Relaxed point defects in Ge4SeS3 (P-1)

Each is one defect in a periodic cell, named by the atoms that it adds and removes. Nearby atoms may have rearranged, and its site needn't be the most stable one. Unless it was free, the lattice is the bulk crystal's, which may come from another functional.

Sn in place of one Se atom (Ge32S24Se7Sn, charge +2), relaxed in r2SCAN+rVV10:
64
Lattice="-11.5448 -0.063 -0.0002 -3.5137 2.8246 -10.6598 -3.4232 -11.3331 -0.0014" pbc="T T T"
Ge -6.879 -7.241 -10.126
Ge -12.544 -7.385 -9.453
Ge -16.006 -4.607 -9.455
Ge -10.342 -4.56 -9.421
Ge -7.98 -1.761 -9.423
S -6.893 -4.919 -9.323
Ge -13.781 -1.616 -9.339
Ge -11.49 1.053 -9.324
S -14.918 -7.835 -9.208
Ge -5.515 0.952 -9.235
S -12.712 -4.97 -9.089
S -10.368 -2.165 -9.061
S -4.581 -2.149 -9.09
S -7.956 0.634 -9.007
S -8.798 -7.956 -8.795
S -13.868 0.802 -8.797
Sn -6.753 -7.813 -7.076
S -15.584 -5.057 -7.064
Ge -15.548 -7.41 -6.965
S -9.816 -4.992 -7.017
Ge -7.446 -4.892 -7.006
S -10.898 0.648 -6.988
Se -12.217 -7.837 -6.936
Se -7.474 -2.392 -6.92
Se -13.294 -2.159 -6.889
S -5.2 0.404 -6.857
Ge -13.208 -4.684 -6.702
Ge -4.985 -1.985 -6.69
Ge -10.777 -1.758 -6.681
Ge -8.535 0.972 -6.665
Ge -2.968 0.917 -6.325
Ge -9.9 -7.237 -6.195
Ge -15.621 -9.615 -4.024
Ge -9.861 -9.584 -3.969
Ge -13.492 -6.824 -4.033
Ge -11.048 -3.848 -3.998
Ge -5.323 -3.84 -3.968
Ge -8.78 -1.175 -4.013
Ge -3.045 -1.128 -3.928
Ge -7.711 -6.784 -3.844
Se -10.975 -6.398 -3.776
Se -5.222 -6.394 -3.804
S -13.266 -9.23 -3.72
S -8.674 -3.57 -3.686
Se -12.08 -0.78 -3.723
Se -6.298 -0.746 -3.709
S -7.507 -9.192 -3.607
S -2.942 -3.524 -3.647
S -13.866 -6.406 -1.653
S -10.36 -9.243 -1.597
S -4.629 -9.191 -1.603
S -11.55 -3.59 -1.612
S -5.804 -3.565 -1.586
S -9.215 -0.742 -1.637
S -8.091 -6.388 -1.508
S -3.446 -0.721 -1.549
Ge -12.741 -9.665 -1.388
Ge -7.026 -9.653 -1.272
Ge -4.688 -6.738 -1.288
Ge -8.204 -3.919 -1.293
Ge -2.407 -3.935 -1.3
Ge -11.571 -1.196 -1.274
Ge -10.443 -6.859 -1.196
Ge -5.829 -1.165 -1.206

Sn in place of one Se atom (Ge32S24Se7Sn, charge +4), relaxed in r2SCAN+rVV10:
64
Lattice="-11.5448 -0.063 -0.0002 -3.5137 2.8246 -10.6598 -3.4232 -11.3331 -0.0014" pbc="T T T"
Ge -6.986 -7.315 -10.406
Ge -12.724 -7.354 -9.665
Ge -7.939 -1.652 -9.571
Ge -13.861 -1.77 -9.462
Ge -15.973 -4.753 -9.379
Ge -10.303 -4.61 -9.411
Ge -11.467 1.046 -9.418
Ge -5.448 1.058 -9.261
S -15.094 -7.887 -9.185
S -10.38 -2.15 -9.192
S -6.747 -5.248 -9.093
S -12.745 -4.94 -9.148
S -4.631 -2.257 -9.084
S -13.846 0.659 -9.086
S -7.894 0.723 -9.035
S -8.766 -7.868 -8.855
Sn -6.95 -6.875 -7.078
S -10.887 0.65 -7.069
Se -12.369 -7.757 -7.007
S -15.518 -5.206 -6.996
Se -13.349 -2.072 -6.955
Se -7.577 -2.112 -6.996
S -10.112 -4.847 -6.888
S -4.996 0.466 -6.913
Ge -15.186 -7.567 -6.796
Ge -13.195 -4.683 -6.699
Ge -5.039 -1.952 -6.68
Ge -10.834 -1.699 -6.732
Ge -2.648 0.629 -6.685
Ge -8.532 1.037 -6.701
Ge -10.107 -7.127 -6.052
Ge -7.977 -4.32 -6.015
Ge -15.603 -9.634 -4.055
Ge -11.158 -3.901 -4.052
Ge -8.797 -1.136 -4.082
Ge -9.815 -9.616 -3.95
Ge -13.485 -6.86 -3.983
Ge -5.343 -3.848 -3.902
Ge -3.071 -1.072 -3.936
Se -5.224 -6.391 -3.764
S -8.724 -3.6 -3.846
Se -12.091 -0.794 -3.785
S -13.264 -9.253 -3.721
Ge -7.702 -6.813 -3.743
Se -10.987 -6.436 -3.704
S -2.985 -3.468 -3.681
Se -6.295 -0.791 -3.733
S -7.473 -9.201 -3.641
S -11.525 -3.673 -1.665
S -9.211 -0.849 -1.69
S -10.322 -9.324 -1.551
S -4.68 -9.144 -1.625
S -13.866 -6.418 -1.635
S -3.454 -0.694 -1.576
S -5.705 -3.558 -1.492
Ge -12.729 -9.773 -1.396
S -8.002 -6.517 -1.407
Ge -7.07 -9.648 -1.296
Ge -4.684 -6.701 -1.281
Ge -2.383 -3.939 -1.332
Ge -11.568 -1.282 -1.338
Ge -5.832 -1.146 -1.211
Ge -10.358 -6.974 -0.97
Ge -7.94 -4.137 -0.717

Sn in place of one Se atom (Ge32S24Se7Sn, charge -1, atomic moments summing to 0.6 μB), relaxed in r2SCAN+rVV10:
64
Lattice="-11.5448 -0.063 -0.0002 -3.5137 2.8246 -10.6598 -3.4232 -11.3331 -0.0014" pbc="T T T"
Ge -6.879 -7.363 -9.547
Ge -12.584 -7.502 -9.361
Ge -16.022 -4.587 -9.401
Ge -8.002 -1.792 -9.394
Ge -13.774 -1.725 -9.397
Ge -5.731 1.052 -9.404
Ge -10.244 -4.662 -9.343
Ge -11.503 1.069 -9.283
S -9.262 -7.845 -9.204
S -6.887 -4.939 -9.193
S -4.608 -2.121 -9.075
S -8.11 0.629 -9.081
S -14.955 -7.869 -8.966
S -12.606 -5.084 -9.032
S -10.366 -2.249 -9.043
S -13.873 0.646 -8.927
S -9.664 -5.139 -6.993
S -15.511 -4.97 -7.016
S -10.945 0.586 -6.959
S -5.308 0.649 -7.012
Se -12.034 -7.897 -6.902
Sn -6.408 -7.748 -6.925
Se -13.27 -2.211 -6.923
Se -7.537 -2.231 -6.922
Ge -9.471 -7.531 -6.836
Ge -7.301 -4.843 -6.83
Ge -13.169 -4.705 -6.68
Ge -10.787 -1.808 -6.672
Ge -5.086 -1.716 -6.698
Ge -8.552 0.922 -6.693
Ge -15.359 -7.343 -6.59
Ge -2.965 0.959 -6.535
Ge -15.7 -9.543 -4.032
Ge -13.458 -6.787 -3.996
Ge -7.679 -6.766 -3.989
Ge -5.292 -3.834 -3.982
Ge -3.104 -1.104 -4.011
Ge -9.978 -9.497 -3.941
Ge -11.098 -3.868 -3.929
Ge -8.887 -1.103 -3.938
S -13.34 -9.194 -3.663
S -7.597 -9.16 -3.661
Se -10.94 -6.383 -3.71
Se -5.177 -6.348 -3.711
Se -12.163 -0.727 -3.722
Se -6.403 -0.684 -3.698
S -8.737 -3.495 -3.63
S -2.927 -3.516 -3.64
S -4.699 -9.168 -1.659
S -10.447 -9.198 -1.571
S -13.858 -6.414 -1.567
S -8.094 -6.355 -1.588
S -11.601 -3.545 -1.564
S -5.821 -3.532 -1.611
S -9.327 -0.678 -1.563
S -3.534 -0.673 -1.6
Ge -12.865 -9.599 -1.279
Ge -7.07 -9.593 -1.297
Ge -8.197 -3.948 -1.277
Ge -2.431 -3.945 -1.269
Ge -10.467 -6.791 -1.225
Ge -4.699 -6.783 -1.214
Ge -11.69 -1.109 -1.213
Ge -5.885 -1.127 -1.207

Sn in place of one Se atom (Ge32S24Se7Sn, charge +1, atomic moments summing to 0.6 μB), relaxed in r2SCAN+rVV10:
64
Lattice="-11.5448 -0.063 -0.0002 -3.5137 2.8246 -10.6598 -3.4232 -11.3331 -0.0014" pbc="T T T"
Ge -6.854 -7.218 -10.005
Ge -12.53 -7.419 -9.444
Ge -16.024 -4.607 -9.436
Ge -10.282 -4.605 -9.373
Ge -13.774 -1.719 -9.39
Ge -7.98 -1.738 -9.425
Ge -11.472 1.026 -9.364
Ge -5.534 0.995 -9.275
S -14.923 -7.86 -9.219
S -6.884 -4.913 -9.215
S -12.659 -5.008 -9.089
S -10.366 -2.197 -9.077
S -4.594 -2.159 -9.088
S -7.978 0.679 -9.053
S -13.851 0.687 -8.931
S -8.823 -7.946 -8.78
S -15.538 -5.072 -7.071
Sn -6.763 -7.805 -6.952
Ge -15.56 -7.434 -6.977
S -9.772 -5.005 -6.971
S -10.913 0.624 -7.016
Se -12.235 -7.844 -6.939
Se -13.282 -2.203 -6.924
Se -7.516 -2.241 -6.942
S -5.166 0.46 -6.915
Ge -7.38 -4.808 -6.831
Ge -13.174 -4.72 -6.713
Ge -5.029 -1.908 -6.694
Ge -10.776 -1.778 -6.703
Ge -8.545 0.964 -6.704
Ge -2.873 0.901 -6.511
Ge -9.854 -7.28 -6.253
Ge -15.641 -9.607 -3.99
Ge -9.87 -9.577 -3.98
Ge -13.496 -6.823 -4.019
Ge -11.06 -3.863 -3.994
Ge -5.318 -3.847 -3.99
Ge -8.801 -1.166 -4.002
Ge -3.063 -1.105 -3.958
Ge -7.716 -6.769 -3.87
Se -10.984 -6.401 -3.752
Se -5.217 -6.393 -3.791
S -13.287 -9.228 -3.695
S -8.689 -3.558 -3.664
S -2.946 -3.508 -3.658
Se -12.099 -0.771 -3.708
Se -6.313 -0.744 -3.713
S -7.516 -9.178 -3.633
S -10.368 -9.244 -1.6
S -4.639 -9.18 -1.563
S -13.889 -6.402 -1.64
S -11.568 -3.592 -1.612
S -5.8 -3.562 -1.602
S -9.233 -0.744 -1.622
S -3.462 -0.692 -1.562
S -8.084 -6.389 -1.506
Ge -12.747 -9.67 -1.356
Ge -7.051 -9.626 -1.28
Ge -4.71 -6.736 -1.272
Ge -8.188 -3.938 -1.275
Ge -2.422 -3.931 -1.304
Ge -10.441 -6.852 -1.187
Ge -11.594 -1.199 -1.247
Ge -5.831 -1.159 -1.206

Sn in place of one Se atom (Ge32S24Se7Sn, charge +3, atomic moments summing to 0.6 μB), relaxed in r2SCAN+rVV10:
64
Lattice="-11.5448 -0.063 -0.0002 -3.5137 2.8246 -10.6598 -3.4232 -11.3331 -0.0014" pbc="T T T"
Ge -6.988 -7.294 -10.412
Ge -12.619 -7.399 -9.511
Ge -13.861 -1.792 -9.456
Ge -7.932 -1.691 -9.514
Ge -16.012 -4.762 -9.374
Ge -11.438 1.042 -9.433
Ge -10.27 -4.625 -9.347
Ge -5.471 1.018 -9.331
S -15.016 -7.891 -9.205
S -10.375 -2.167 -9.176
S -6.784 -5.27 -9.051
S -12.712 -4.968 -9.121
S -4.639 -2.254 -9.08
S -13.828 0.656 -9.113
S -7.912 0.705 -9.073
S -8.796 -7.923 -8.928
Sn -6.977 -7.056 -7.114
S -10.873 0.637 -7.082
S -15.561 -5.209 -7.011
Se -13.354 -2.102 -6.954
Se -7.585 -2.075 -6.959
S -4.981 0.511 -6.962
Se -12.326 -7.777 -6.949
Ge -15.489 -7.612 -6.859
S -10.007 -4.88 -6.858
Ge -13.231 -4.746 -6.704
Ge -5.057 -1.904 -6.679
Ge -10.836 -1.717 -6.735
Ge -2.627 0.652 -6.732
Ge -8.506 1.016 -6.72
Ge -10.024 -7.158 -6.067
Ge -7.85 -4.335 -5.914
Ge -15.586 -9.614 -4.059
Ge -11.147 -3.889 -4.051
Ge -8.824 -1.108 -4.053
Ge -9.836 -9.585 -3.965
Ge -13.467 -6.844 -3.999
Ge -5.351 -3.842 -3.914
Ge -3.083 -1.054 -3.948
Ge -7.709 -6.761 -3.758
Se -5.217 -6.38 -3.775
S -8.762 -3.532 -3.761
Se -12.098 -0.778 -3.793
S -13.257 -9.237 -3.712
S -7.488 -9.163 -3.684
Se -10.966 -6.422 -3.698
S -2.998 -3.45 -3.693
Se -6.309 -0.772 -3.734
S -11.553 -3.653 -1.663
S -9.222 -0.816 -1.667
S -10.306 -9.321 -1.569
S -4.68 -9.127 -1.64
S -13.864 -6.404 -1.639
S -3.466 -0.663 -1.59
S -5.713 -3.558 -1.51
Ge -12.711 -9.743 -1.373
S -7.991 -6.515 -1.391
Ge -7.094 -9.606 -1.322
Ge -4.681 -6.686 -1.286
Ge -2.403 -3.928 -1.334
Ge -11.582 -1.263 -1.341
Ge -5.838 -1.136 -1.214
Ge -10.348 -6.98 -0.973
Ge -7.943 -4.144 -0.746
